Relaxed structures from a DFT study of interstitial H near the interface of HfO2/SiO2 on Si(001)

They can include metastable forms and reference structures, such as a clean host or a free molecule. Learned potentials proposed many of the starting structures, and made any amorphous part.

A periodic cell (H5Hf33O130Si122, net moment 1 μB), relaxed in r2SCAN:
290
Lattice="10.8885 0 0 0 10.8885 0 1.0762 -0.3654 37.9438" pbc="T T T"
O 2.844 2.737 0.133
O 8.304 8.121 0.184
Si 9.452 9.272 0.249
Si 4.026 3.859 0.276
Si 1.582 1.739 0.407
Si 1.992 7.05 0.364
Si 4.087 9.392 0.4
Si 7.19 6.976 0.481
Si 7.502 1.802 0.556
Si 9.17 3.584 0.59
Si 0.23 8.149 1.529
Si 2.814 0.056 1.6
Si 5.664 2.783 1.641
Si 8.474 0.024 1.702
Si 3.019 5.468 1.708
Si 5.618 8.2 1.723
Si 0.089 2.772 1.84
Si 8.296 5.39 1.783
Si 4.257 1.383 2.963
Si 9.77 6.8 2.985
Si 1.515 9.537 2.984
Si 7.016 9.578 3.029
Si 6.914 4.109 3.146
Si 1.547 4.165 3.057
Si 4.33 6.812 3.115
Si 9.771 1.302 3.18
Si 5.612 0.031 4.37
Si 2.912 2.744 4.363
Si 8.335 2.712 4.428
Si 0.199 5.495 4.428
Si 2.896 8.196 4.372
Si 8.383 8.171 4.352
Si 5.631 5.474 4.52
Si 0.241 10.843 4.48
Si 1.589 1.379 5.778
Si 6.963 1.37 5.767
Si 4.233 4.09 5.786
Si 9.718 4.097 5.766
Si 7.041 6.841 5.795
Si 1.549 6.855 5.77
Si 4.266 9.549 5.753
Si 9.709 9.508 5.776
Si 8.342 0.007 7.102
Si 5.618 2.737 7.121
Si 11.084 2.734 7.125
Si 2.891 5.479 7.121
Si 5.643 8.197 7.127
Si 11.062 8.167 7.142
Si 2.93 0.023 7.151
Si 8.374 5.451 7.156
Si 4.297 1.389 8.509
Si 9.693 1.37 8.471
Si 1.544 4.124 8.483
Si 6.982 4.079 8.491
Si 4.275 6.815 8.481
Si 9.722 6.816 8.527
Si 1.526 9.54 8.478
Si 7.007 9.557 8.493
Si 11.024 -0.012 9.83
Si 2.939 2.791 9.826
Si 5.629 5.446 9.85
Si 2.901 8.18 9.82
Si 5.676 0.039 9.857
Si 8.325 2.706 9.859
Si 11.077 5.452 9.876
Si 8.347 8.189 9.868
Si 1.533 1.401 11.063
Si 4.282 9.564 11.142
Si 9.66 4.104 11.194
Si 1.565 6.825 11.215
Si 6.967 6.83 11.212
Si 7.006 1.353 11.305
Si 4.304 4.106 11.27
Si 9.676 9.539 11.274
Si 2.928 0.102 12.391
Si 11.055 2.689 12.43
Si 5.527 8.141 12.513
Si 2.951 5.515 12.597
Si 8.319 5.484 12.579
Si 11.091 8.18 12.577
Si 8.319 -0.036 12.72
Si 5.661 2.735 12.668
Si 1.528 4.05 13.719
Si 1.646 9.616 13.745
Si 4.264 1.294 13.923
Si 9.792 1.354 13.911
Si 9.713 6.835 13.938
Si 7.008 4.134 14.034
Si 4.229 6.912 14.049
Si 7.323 9.917 14.712
Si 2.621 2.511 15.072
Si 10.939 5.208 15.072
Si 0.543 0.193 15.175
Si 8.736 2.993 15.192
Si 3.253 8.76 15.209
Si 5.859 5.792 15.307
Si 5.043 10.384 15.269
Si 8.271 7.879 15.515
O 1.556 1.396 15.628
H 7.929 -0.012 15.693
O 9.848 4.112 15.683
O 7.036 6.838 15.724
H 0.84 5.842 16.153
O 3.078 3.324 16.405
O 8.193 2.241 16.534
O 11.188 10.244 16.573
H 5.106 -0.017 16.682
O 5.145 5.427 16.727
O 2.472 8.644 16.679
O 8.936 8.037 17.012
Si 1.284 9.365 17.544
O 6.509 3.583 17.938
Si 7.886 2.736 18.04
Si 2.625 3.378 17.958
O 10.088 5.896 18.034
O 1.1 3.963 18.091
Si 5.337 4.676 18.136
Si 9.826 7.479 18.246
O 11.246 8.253 18.266
O 9.262 3.461 18.544
O 2.725 1.898 18.575
O 3.851 4.223 18.634
Si 10.545 4.477 18.683
O 1.981 10.273 18.688
O 7.467 1.505 18.976
O 5.948 5.611 19.311
Si 2.097 0.767 19.527
O 9.033 7.715 19.669
O 0.599 1.299 19.896
O 6.7 10.07 19.991
Si 7.562 0.548 20.261
O 10.772 4.729 20.254
O 9.161 0.267 20.438
Si 6.401 5.202 20.817
O 2.958 0.58 20.877
Si 10.42 1.044 21.059
O 7.848 4.546 21.078
Si 9.215 7.99 21.258
Hf 6.018 8.805 21.322
O 5.301 4.164 21.443
O 6.4 6.668 21.532
O 10.375 8.966 21.612
O 7.106 1.209 21.656
O 3.266 5.762 21.672
Hf 9.731 4.467 21.843
O 10.046 2.42 21.91
O 4.166 8.234 21.89
O 9.345 6.583 22.116
O 7.871 8.573 22.077
O 2.866 3.145 22.169
Si 3.903 4.369 22.198
O 1.565 7.705 22.156
O 11.08 0.291 22.338
Si 3.028 7.19 22.377
O 5.412 10.28 22.583
Hf 3.162 1.04 22.79
Hf 0.713 9.242 23.136
O 11.303 4.816 23.16
O 2.606 9.961 23.294
Hf 7.592 6.64 23.354
Hf 6.595 0.853 23.542
O 4.917 1.959 23.586
O 1.608 1.821 23.745
O 6.48 5.009 23.83
O 3.853 4.601 23.857
Hf 10.451 1.545 23.961
O 8.423 1.986 24.016
O 8.87 4.866 23.967
O 3.358 7.21 24.053
O 5.891 7.618 24.058
Hf 4.453 9.198 24.134
Hf 1.859 3.834 24.184
Hf 10.44 6.039 24.741
O 11.476 7.833 24.667
O 10.647 10.607 24.736
O 8.742 7.459 24.803
O 6.232 10.152 24.899
Hf 7.514 3.608 25.024
Hf 5.048 5.925 24.994
O 3.728 0.341 25.067
O 11.01 3.074 25.266
O 1.389 5.484 25.476
O 6.591 1.675 25.553
Hf 4.551 2.202 25.725
O 2.728 3.016 25.91
O 5.596 4.014 25.942
Hf 2.166 7.321 26.018
O 3.724 8.777 26.036
O 6.708 6.275 26.332
O 3.768 6.026 26.516
O 8.612 9.773 26.53
O 9.799 5.998 26.617
Hf 6.83 -0.24 26.763
Hf 8.306 7.59 26.794
Hf 10.531 10.425 26.794
O 1.463 0.779 26.854
O 8.003 3.761 26.916
O 1.288 9.124 26.874
Hf 3.029 10.479 26.91
O 9.93 1.456 27.04
Hf 0.945 2.718 27.164
O 4.697 0.898 27.36
O 6.5 8.823 27.563
Hf 6.515 4.919 27.9
O 9.98 7.948 28.028
O 1.953 6.908 28.077
O 7.271 1.136 28.2
O 10.396 3.915 28.209
O 2.244 3.794 28.326
Hf 8.882 2.497 28.385
O 4.908 3.676 28.465
Hf 3.386 5.473 28.5
O 8.03 6.174 28.556
Hf 9.962 5.856 28.756
O 5.229 6.394 28.854
O 2.778 9.724 28.872
O 10.625 10.337 28.877
Hf 0.84 8.515 28.981
Hf 5.599 1.883 29.209
O 0.926 1.869 29.352
O 7.301 3.47 29.409
Hf 5.764 8.335 29.392
O 5.411 10.492 29.668
O 3.728 1.512 29.901
O 11.075 6.939 30.118
Hf 2.355 2.973 30.206
O 9.281 1.884 30.28
O 2.904 5.117 30.386
O 7.379 8.207 30.37
Hf 3.606 10.369 30.526
Hf 10.9 0.492 30.589
O 9.537 4.67 30.742
O 4.404 8.477 30.895
O 0.922 9.365 30.889
O 5.85 2.505 31.242
Hf 7.927 3.247 31.399
O 1.942 0.861 31.607
O 1.052 3.692 31.658
Si 7.708 8.405 31.939
Si 10.574 4.508 31.961
O 3.499 3.383 32.073
O 7.067 4.93 32.073
Hf 11.161 7.871 32.139
O 9.169 7.842 32.201
O 9.879 0.092 32.279
O 2.391 7.216 32.26
O 7.459 9.952 32.313
Si 4.828 2.601 32.515
Hf 2.511 5.188 32.462
O 7.806 1.708 32.63
O 11.232 5.818 32.626
O 3.205 9.84 32.704
O 6.497 7.591 32.757
Si 8.405 0.247 32.922
O 4.255 1.118 32.887
O 4.717 5.946 32.944
Si 2.741 0.478 32.996
Hf 4.051 7.956 32.96
O 9.751 3.597 33.063
Si 6.368 5.938 33.09
O 5.435 3.318 33.848
O 11.187 8.724 33.929
O 1.914 0.78 34.314
O 2.429 5.201 34.423
O 8.254 0.067 34.546
O 7.176 5.834 34.504
Si 9.97 3.442 34.724
O 3.407 7.619 34.818
O 11.496 2.887 35.064
O 9.245 7.468 35.236
O 3.475 2.541 35.326
O 8.774 2.515 35.253
O 9.627 4.917 35.278
Si 1.943 1.96 35.438
Si 5.102 2.799 35.374
Si 2.43 6.456 35.44
Si 10.742 8.141 35.358
O 6.186 1.57 35.52
Si 8.473 6.062 35.467
Si 7.799 1.244 35.554
O 11.811 6.985 35.728
O 5.427 3.808 36.615
O 10.791 9.227 36.597
O 1.846 1.273 36.903
O 2.853 5.886 36.905
O 7.85 5.995 36.967
O 8.144 0.784 37.055
H 5.811 9.598 37.132
H 10.733 3.641 37.205
O 4.079 7.892 37.871

A periodic cell (H5Hf33O130Si122, charge -1), relaxed in r2SCAN:
290
Lattice="10.8885 0 0 0 10.8885 0 1.0762 -0.3654 37.9438" pbc="T T T"
O 2.854 2.75 0.115
O 8.317 8.133 0.166
Si 9.462 9.287 0.248
Si 4.035 3.874 0.276
Si 1.594 1.753 0.409
Si 2.004 7.067 0.366
Si 4.1 9.406 0.4
Si 7.201 6.993 0.483
Si 7.511 1.818 0.558
Si 9.18 3.6 0.588
Si 0.242 8.167 1.528
Si 2.827 0.07 1.6
Si 5.674 2.8 1.641
Si 8.485 0.04 1.7
Si 3.03 5.484 1.708
Si 5.632 8.218 1.726
Si 0.102 2.79 1.837
Si 8.309 5.407 1.782
Si 4.269 1.398 2.965
Si 9.783 6.817 2.986
Si 1.528 9.552 2.986
Si 7.032 9.596 3.033
Si 6.926 4.127 3.146
Si 1.559 4.181 3.059
Si 4.343 6.828 3.115
Si 9.783 1.32 3.178
Si 5.627 0.049 4.374
Si 8.348 2.729 4.429
Si 2.924 2.76 4.364
Si 0.212 5.513 4.431
Si 2.912 8.211 4.375
Si 8.401 8.19 4.357
Si 0.254 -0.027 4.477
Si 5.645 5.491 4.521
Si 1.601 1.393 5.778
Si 6.978 1.388 5.772
Si 4.247 4.105 5.787
Si 9.73 4.115 5.767
Si 1.566 6.87 5.774
Si 7.056 6.862 5.794
Si 9.73 9.528 5.781
Si 4.282 9.566 5.756
Si 8.355 0.021 7.107
Si 0.207 2.747 7.124
Si 5.63 2.756 7.127
Si 2.907 5.491 7.125
Si 0.202 8.193 7.148
Si 5.66 8.214 7.132
Si 2.945 0.041 7.152
Si 8.389 5.477 7.156
Si 4.307 1.406 8.514
Si 9.707 1.383 8.473
Si 1.557 4.133 8.483
Si 6.989 4.11 8.489
Si 4.291 6.829 8.484
Si 9.739 6.848 8.522
Si 1.564 9.553 8.497
Si 7.02 9.573 8.505
Si 11.048 0.002 9.831
Si 8.329 2.733 9.844
Si 2.949 2.802 9.836
Si 2.946 8.195 9.85
Si 5.677 0.051 9.866
Si 5.642 5.471 9.863
Si 11.095 5.479 9.857
Si 8.367 8.21 9.88
Si 1.553 1.403 11.077
Si 9.672 4.134 11.155
Si 1.583 6.833 11.212
Si 6.982 6.848 11.224
Si 4.335 9.557 11.196
Si 7.007 1.384 11.287
Si 4.309 4.128 11.277
Si 9.703 9.564 11.283
Si 2.93 0.072 12.415
Si 11.041 2.723 12.386
Si 2.962 5.534 12.62
Si 8.337 5.486 12.568
Si 5.68 8.222 12.635
Si 11.122 8.187 12.577
Si 8.33 0.019 12.698
Si 5.649 2.746 12.674
Si 1.521 4.046 13.707
Si 1.623 9.625 13.792
Si 4.231 1.313 13.927
Si 9.816 1.394 13.875
Si 9.733 6.842 13.922
Si 7.008 4.149 14.028
Si 4.259 6.954 14.055
Si 7.015 9.522 14.158
Si 2.487 2.41 15.049
Si 10.931 5.2 15.059
H 9.984 9.838 15.075
Si 11.181 -0.007 15.229
Si 8.741 2.99 15.153
Si 3.269 8.798 15.236
Si 5.086 10.42 15.229
Si 5.882 5.817 15.309
O 1.402 1.318 15.514
Si 8.284 7.909 15.458
O 9.833 4.117 15.69
O 7.082 6.822 15.776
H 0.838 5.823 16.144
O 2.993 3.231 16.376
O 8.196 2.195 16.488
H 5.358 -0.022 16.628
O 5.139 5.408 16.712
O 2.549 8.644 16.739
O 11.361 10.389 16.834
O 8.954 8.093 16.971
Si 1.377 9.351 17.641
Si 2.586 3.307 17.928
O 6.488 3.532 17.895
Si 7.877 2.705 17.982
O 10.057 5.9 18.002
O 1.074 3.925 18.1
Si 5.313 4.621 18.097
Si 9.841 7.499 18.191
O 11.294 8.201 18.274
O 9.229 3.459 18.515
O 2.697 1.829 18.565
O 3.83 4.15 18.588
Si 10.514 4.474 18.635
O 2.102 10.131 18.882
O 7.479 1.489 18.955
O 5.919 5.54 19.298
Si 2.127 0.709 19.56
O 9.044 7.731 19.633
O 0.613 1.221 19.909
O 6.686 10.075 19.989
Si 7.552 0.553 20.249
O 10.73 4.728 20.218
O 9.143 0.256 20.463
Si 6.375 5.173 20.804
O 2.995 0.632 20.924
Si 10.419 1.021 21.058
O 7.826 4.536 21.105
Si 9.216 7.982 21.22
Hf 6.01 8.796 21.297
O 5.281 4.143 21.46
O 6.367 6.65 21.508
O 7.084 1.222 21.642
O 10.362 8.959 21.622
O 3.266 5.767 21.679
Hf 9.727 4.46 21.814
O 10.056 2.411 21.9
O 4.158 8.245 21.915
O 7.86 8.548 22.042
O 9.342 6.575 22.087
O 2.836 3.164 22.209
Si 3.891 4.372 22.214
O 1.556 7.702 22.165
O 11.067 0.283 22.355
Si 3.021 7.193 22.382
O 5.431 10.267 22.579
Hf 3.151 1.051 22.825
Hf 0.702 9.242 23.137
O 11.29 4.817 23.154
Hf 7.586 6.626 23.314
O 2.597 9.962 23.309
Hf 6.587 0.86 23.526
O 4.916 1.971 23.592
O 1.586 1.825 23.765
O 6.47 5.008 23.833
O 3.846 4.611 23.872
Hf 10.438 1.549 23.956
O 8.411 1.993 24.006
O 8.86 4.867 23.961
O 5.89 7.613 24.048
O 3.35 7.211 24.06
Hf 4.456 9.192 24.116
Hf 1.845 3.84 24.184
Hf 10.428 6.041 24.728
O 11.46 7.838 24.672
O 10.631 10.613 24.744
O 8.722 7.452 24.783
O 6.221 10.159 24.898
Hf 7.511 3.614 25.018
Hf 5.047 5.934 24.995
O 3.72 0.36 25.067
O 10.994 3.085 25.272
O 1.378 5.493 25.474
O 6.589 1.68 25.553
Hf 4.551 2.214 25.729
O 2.722 3.02 25.913
O 5.596 4.023 25.95
Hf 2.16 7.328 26.011
O 3.72 8.785 26.027
O 6.698 6.287 26.34
O 3.761 6.033 26.516
O 8.604 9.775 26.524
O 9.786 6.005 26.607
Hf 6.824 -0.23 26.755
Hf 8.3 7.593 26.776
Hf 10.523 10.427 26.792
O 1.456 0.783 26.856
O 7.999 3.768 26.915
O 1.286 9.131 26.871
Hf 3.026 10.485 26.899
O 9.923 1.458 27.044
Hf 0.939 2.723 27.159
O 4.695 0.902 27.36
O 6.488 8.835 27.561
Hf 6.51 4.924 27.899
O 9.979 7.957 28.015
O 1.946 6.914 28.074
O 7.267 1.143 28.2
O 10.391 3.924 28.207
O 2.237 3.804 28.325
Hf 8.877 2.506 28.381
O 4.902 3.681 28.467
Hf 3.38 5.482 28.496
O 8.027 6.182 28.554
Hf 9.958 5.867 28.746
O 5.224 6.401 28.856
O 2.777 9.73 28.866
O 10.62 10.342 28.88
Hf 0.838 8.523 28.977
Hf 5.596 1.886 29.21
O 0.924 1.877 29.352
O 7.298 3.479 29.409
Hf 5.76 8.344 29.388
O 5.407 10.503 29.674
O 3.723 1.519 29.899
O 11.067 6.95 30.112
Hf 2.354 2.983 30.203
O 9.279 1.893 30.277
O 2.901 5.126 30.384
O 7.376 8.22 30.366
Hf 3.598 10.376 30.523
Hf 10.898 0.501 30.587
O 9.535 4.678 30.739
O 4.399 8.484 30.89
O 0.928 9.373 30.886
O 5.847 2.513 31.241
Hf 7.927 3.257 31.396
O 1.941 0.869 31.607
O 1.051 3.699 31.656
Si 7.707 8.415 31.934
Si 10.572 4.517 31.958
O 3.498 3.393 32.071
O 7.067 4.941 32.07
Hf 11.163 7.88 32.137
O 9.169 7.853 32.193
O 9.877 0.101 32.277
O 2.39 7.224 32.257
O 7.459 9.962 32.311
Si 4.827 2.61 32.515
Hf 2.51 5.196 32.462
O 7.805 1.716 32.624
O 11.231 5.827 32.621
O 3.205 9.849 32.702
O 6.497 7.601 32.752
Si 8.404 0.257 32.922
O 4.255 1.127 32.885
O 4.719 5.956 32.941
Si 2.741 0.487 32.996
Hf 4.051 7.964 32.957
O 9.75 3.607 33.06
Si 6.369 5.948 33.089
O 5.437 3.329 33.845
O 11.187 8.736 33.922
O 1.916 0.789 34.314
O 2.432 5.214 34.421
O 8.254 0.079 34.544
O 7.179 5.847 34.501
Si 9.972 3.453 34.724
O 3.407 7.631 34.811
O 11.498 2.896 35.056
O 8.773 2.526 35.244
O 9.248 7.481 35.226
O 3.476 2.554 35.315
O 9.629 4.929 35.271
Si 1.946 1.971 35.439
Si 5.104 2.812 35.375
Si 2.433 6.469 35.441
Si 10.744 8.155 35.356
O 6.187 1.581 35.514
Si 8.476 6.075 35.469
Si 7.8 1.256 35.557
O 11.811 6.995 35.716
O 5.433 3.823 36.609
O 10.799 9.242 36.59
O 1.854 1.285 36.901
O 2.858 5.904 36.902
O 7.855 6.012 36.965
O 8.15 0.799 37.053
H 5.821 9.611 37.129
H 10.735 3.653 37.198
O 4.095 7.904 37.861

A periodic cell (H5Hf33O130Si122, charge +1), relaxed in r2SCAN:
290
Lattice="10.8885 0 0 0 10.8885 0 1.0762 -0.3654 37.9438" pbc="T T T"
O 2.853 2.711 0.135
O 8.314 8.098 0.192
Si 9.459 9.252 0.248
Si 4.032 3.837 0.271
Si 1.586 1.718 0.394
Si 2 7.025 0.351
Si 4.099 9.367 0.396
Si 7.51 1.781 0.542
Si 7.196 6.954 0.476
Si 9.179 3.56 0.583
Si 0.238 8.12 1.518
Si 2.817 0.03 1.588
Si 5.671 2.756 1.631
Si 8.477 0.001 1.694
Si 3.022 5.441 1.702
Si 5.626 8.174 1.724
Si 0.094 2.743 1.835
Si 8.3 5.362 1.776
Si 4.265 1.352 2.95
Si 1.555 4.134 3.05
Si 9.78 6.769 2.973
Si 1.523 9.502 2.972
Si 7.028 9.551 3.025
Si 6.92 4.078 3.137
Si 4.335 6.781 3.108
Si 9.776 1.272 3.175
Si 8.397 8.139 4.343
Si 5.618 0.001 4.361
Si 2.921 2.709 4.352
Si 8.338 2.68 4.421
Si 0.204 5.463 4.418
Si 2.903 8.163 4.365
Si 5.635 5.438 4.511
Si 0.245 10.801 4.466
Si 4.277 9.513 5.742
Si 1.6 1.329 5.756
Si 6.967 1.336 5.762
Si 4.241 4.051 5.78
Si 9.724 4.063 5.752
Si 1.557 6.817 5.761
Si 7.052 6.807 5.777
Si 9.72 9.469 5.777
Si 2.943 -0.016 7.14
Si 8.338 -0.036 7.096
Si 5.622 2.7 7.123
Si 11.088 2.677 7.09
Si 2.896 5.438 7.111
Si 8.38 5.419 7.142
Si 11.081 8.129 7.143
Si 5.655 8.157 7.11
Si 9.699 1.327 8.449
Si 1.549 4.051 8.444
Si 4.301 1.347 8.512
Si 6.987 4.053 8.482
Si 4.29 6.774 8.462
Si 9.728 6.778 8.517
Si 1.56 9.495 8.479
Si 7.002 9.514 8.493
Si 11.04 -0.051 9.802
Si 2.938 2.75 9.824
Si 8.329 2.666 9.834
Si 5.634 5.414 9.847
Si 11.078 5.364 9.822
Si 2.944 8.136 9.826
Si 5.664 -0.014 9.871
Si 8.35 8.152 9.864
Si 1.532 1.349 11.059
Si 1.602 6.698 11.124
Si 9.648 4.058 11.176
Si 6.966 6.793 11.208
Si 4.307 9.502 11.205
Si 9.716 9.499 11.245
Si 7.017 1.32 11.282
Si 4.312 4.061 11.261
Si 2.895 0.051 12.421
Si 11.068 2.664 12.418
Si 11.112 8.02 12.436
Si 8.309 5.436 12.565
Si 2.965 5.465 12.601
Si 5.661 8.164 12.623
Si 8.331 -0.083 12.698
Si 5.659 2.687 12.658
Si 1.684 9.364 13.639
Si 1.512 4.022 13.738
Si 4.243 1.279 13.928
Si 9.633 1.477 13.884
Si 9.722 6.794 13.891
Si 6.943 4.138 14.028
Si 4.25 6.886 14.045
Si 6.987 9.463 14.149
O 0.501 9.921 14.69
Si 2.621 2.502 15.091
Si 10.919 5.197 15.071
Si 8.641 3.067 15.221
Si 3.312 8.759 15.192
Si 5.096 10.393 15.242
Si 5.84 5.781 15.33
Si 11.155 0.458 15.37
Si 8.245 7.843 15.433
O 1.59 1.314 15.651
O 9.812 4.125 15.701
O 7.083 6.75 15.773
H 0.835 5.839 16.135
O 3.041 3.318 16.426
O 8.165 2.23 16.541
H 5.35 -0.074 16.649
O 2.412 8.802 16.62
O 5.088 5.458 16.736
O 8.933 8.149 16.907
H 11.272 10.54 16.961
Si 1.356 9.441 17.653
O 6.455 3.602 17.884
Si 7.841 2.778 18.04
Si 2.582 3.422 17.98
O 10.075 5.989 17.984
O 1.053 4.007 18.07
Si 5.301 4.704 18.145
Si 9.768 7.564 18.186
O 11.186 8.379 18.197
O 9.209 3.552 18.495
O 2.682 1.941 18.601
O 3.807 4.269 18.642
Si 10.499 4.556 18.659
O 2.079 10.294 18.788
O 7.432 1.572 19.001
O 5.944 5.624 19.303
Si 2.122 0.828 19.613
O 8.997 7.807 19.607
O 0.591 1.28 19.914
O 6.663 10.127 19.991
O 10.733 4.805 20.22
Si 7.533 0.596 20.278
O 9.138 0.313 20.407
Si 6.399 5.244 20.821
O 2.992 0.651 20.936
Si 10.387 1.073 21.072
O 7.843 4.578 21.067
Si 9.21 8.05 21.215
Hf 6.007 8.865 21.345
O 5.296 4.209 21.444
O 6.407 6.723 21.506
O 10.407 8.993 21.535
O 7.105 1.245 21.68
O 3.266 5.804 21.663
Hf 9.727 4.514 21.844
O 10.041 2.47 21.89
O 4.153 8.281 21.855
O 9.327 6.635 22.055
O 1.563 7.74 22.146
O 7.885 8.641 22.053
O 2.873 3.187 22.199
Si 3.904 4.417 22.21
O 11.009 0.314 22.358
Si 3.029 7.234 22.367
O 5.385 10.343 22.6
Hf 3.183 1.086 22.868
O 11.307 4.861 23.145
Hf 0.698 9.271 23.123
Hf 7.604 6.699 23.336
O 2.583 9.996 23.303
Hf 6.592 0.898 23.574
O 4.934 2.031 23.625
O 1.586 1.855 23.739
O 6.489 5.073 23.81
O 3.85 4.668 23.86
O 8.876 4.916 23.936
Hf 10.438 1.579 23.984
O 8.418 2.037 24.012
O 3.365 7.267 24.041
O 5.896 7.681 24.023
Hf 4.444 9.245 24.144
Hf 1.859 3.874 24.183
Hf 10.444 6.07 24.747
O 11.474 7.865 24.655
O 10.64 10.637 24.742
O 8.751 7.496 24.792
O 6.228 10.192 24.91
Hf 7.515 3.661 25.012
Hf 5.059 5.982 24.982
O 3.726 0.393 25.053
O 11.008 3.127 25.265
O 1.398 5.524 25.47
O 6.605 1.714 25.575
Hf 4.569 2.254 25.772
O 2.732 3.047 25.897
O 5.606 4.066 25.913
Hf 2.169 7.359 26.012
O 3.73 8.818 26.038
O 6.716 6.309 26.317
O 3.775 6.07 26.503
O 8.609 9.801 26.533
O 9.801 6.025 26.614
Hf 6.822 -0.22 26.782
O 1.462 0.811 26.843
Hf 8.309 7.622 26.794
Hf 10.526 10.454 26.797
O 8.01 3.794 26.904
O 1.287 9.152 26.869
Hf 3.023 10.511 26.916
O 9.93 1.489 27.025
Hf 0.943 2.748 27.162
O 4.71 0.895 27.359
O 6.507 8.832 27.563
Hf 6.519 4.943 27.887
O 9.98 7.972 28.028
O 1.958 6.937 28.07
O 7.283 1.155 28.207
O 10.399 3.944 28.206
O 2.253 3.815 28.315
Hf 8.885 2.525 28.381
O 4.921 3.658 28.401
Hf 3.379 5.5 28.485
O 8.027 6.203 28.546
Hf 9.958 5.881 28.76
O 5.23 6.396 28.845
O 2.773 9.755 28.867
O 10.626 10.364 28.873
Hf 0.839 8.54 28.981
Hf 5.612 1.9 29.212
O 0.93 1.893 29.339
O 7.303 3.499 29.402
Hf 5.77 8.339 29.392
O 5.421 10.5 29.659
O 3.737 1.529 29.892
O 11.081 6.958 30.113
Hf 2.362 2.989 30.198
O 9.287 1.912 30.273
O 2.925 5.128 30.372
O 7.382 8.207 30.371
Hf 3.619 10.385 30.521
Hf 10.905 0.516 30.586
O 9.537 4.695 30.737
O 4.404 8.486 30.884
O 0.917 9.385 30.886
O 5.852 2.53 31.235
Hf 7.932 3.269 31.396
O 1.947 0.882 31.596
O 1.055 3.716 31.641
Si 7.71 8.418 31.939
Si 10.577 4.528 31.954
O 3.499 3.396 32.069
O 7.071 4.949 32.069
Hf 11.163 7.889 32.139
O 9.172 7.86 32.203
O 9.88 0.111 32.269
O 2.394 7.232 32.252
O 7.459 9.97 32.294
Hf 2.515 5.205 32.45
Si 4.829 2.616 32.509
O 7.806 1.724 32.621
O 11.234 5.836 32.623
O 3.208 9.854 32.691
O 6.498 7.609 32.76
Si 8.404 0.262 32.908
O 4.26 1.13 32.874
O 4.719 5.96 32.935
Si 2.745 0.492 32.985
Hf 4.053 7.97 32.957
O 9.757 3.608 33.053
Si 6.369 5.955 33.087
O 5.436 3.328 33.845
O 11.193 8.731 33.932
O 1.918 0.787 34.303
O 2.432 5.202 34.41
O 8.256 0.071 34.53
O 7.176 5.843 34.502
Si 9.975 3.445 34.715
O 3.409 7.622 34.814
O 11.5 2.891 35.06
O 8.781 2.515 35.246
O 9.25 7.469 35.24
O 3.479 2.542 35.325
O 9.631 4.917 35.274
Si 1.946 1.964 35.429
Si 5.106 2.8 35.367
Si 2.434 6.454 35.43
Si 10.748 8.138 35.356
Si 7.804 1.245 35.542
O 6.191 1.572 35.512
Si 8.476 6.062 35.462
O 11.817 6.983 35.728
O 5.431 3.8 36.617
O 10.795 9.219 36.602
O 1.849 1.268 36.893
O 2.86 5.87 36.891
O 8.15 0.774 37.041
O 7.853 5.985 36.962
H 5.829 9.574 37.132
H 10.747 3.623 37.202
O 4.095 7.865 37.871
